Relaxed point defects in Ag2HgSiTeSe3 (Cm)

Each is one defect in a periodic cell, named by the atoms that it adds and removes. Nearby atoms may have rearranged, and its site needn't be the most stable one. Unless it was free, the lattice is the bulk crystal's, which may come from another functional.

One Ag vacancy (Ag15Hg8Se24Si8Te8), relaxed in r2SCAN+rVV10:
63
Lattice="-8.5092 -8.2509 -0.0639 8.5092 -8.2509 0.0639 -25.3157 0 11.8404" pbc="T T T"
Ag -4.022 -10.526 0.028
Ag 0.236 -6.392 0.024
Ag -4.232 -6.011 0.144
Ag 4.596 -5.932 0.157
Se -6.558 -5.828 1.323
Se -1.791 -14.768 1.455
Se -6.277 -10.524 1.453
Se -1.938 -10.119 1.515
Se -2.021 -6.454 1.457
Se 2.303 -5.935 1.538
Se -2.009 -1.849 1.502
Se 2.248 -10.516 1.559
Hg -6.664 -8.093 2.715
Si -6.431 -12.347 2.84
Si -10.703 -8.262 2.818
Si -6.468 -4.126 2.837
Hg -2.279 -12.538 2.851
Si -2.206 -8.276 2.854
Hg -2.325 -4.152 2.889
Hg 1.94 -8.23 2.992
Se -8.319 -12.4 4.105
Se -12.575 -8.26 4.117
Se -4.135 -8.255 4.057
Se -8.325 -4.083 4.162
Te -17.345 -8.171 4.444
Te -13.01 -4.076 4.438
Te -13.064 -12.455 4.457
Te -8.787 -8.338 4.499
Ag -12.458 -14.8 5.946
Ag -16.757 -10.464 5.91
Ag -12.449 -10.157 5.923
Ag -12.426 -6.375 5.912
Ag -8.183 -6.014 5.892
Ag -12.449 -1.739 5.929
Ag -8.163 -10.639 6.02
Ag -16.709 -5.868 6.005
Se -14.674 -14.708 7.434
Se -18.937 -10.505 7.447
Se -14.671 -10.092 7.431
Se -14.618 -6.434 7.431
Se -18.95 -5.957 7.413
Se -10.39 -10.546 7.488
Se -10.371 -5.937 7.453
Se -14.626 -1.888 7.488
Si -19.115 -12.368 8.771
Si -23.324 -8.28 8.757
Si -14.848 -8.259 8.808
Si -19.085 -4.127 8.798
Hg -14.907 -12.393 8.884
Hg -10.61 -8.22 8.926
Hg -18.965 -8.236 9.031
Hg -14.983 -4.162 8.991
Se -20.966 -12.443 10.101
Se -25.175 -8.31 10.089
Se -20.969 -4.134 10.096
Se -16.587 -8.009 10.244
Te -29.92 -8.258 10.334
Te -21.393 -8.202 10.417
Te -25.704 -4.11 10.377
Te -25.765 -12.678 10.458
Ag -25.086 -10.349 11.732
Ag -25.134 -1.784 11.788
Ag -20.884 -10.521 11.856
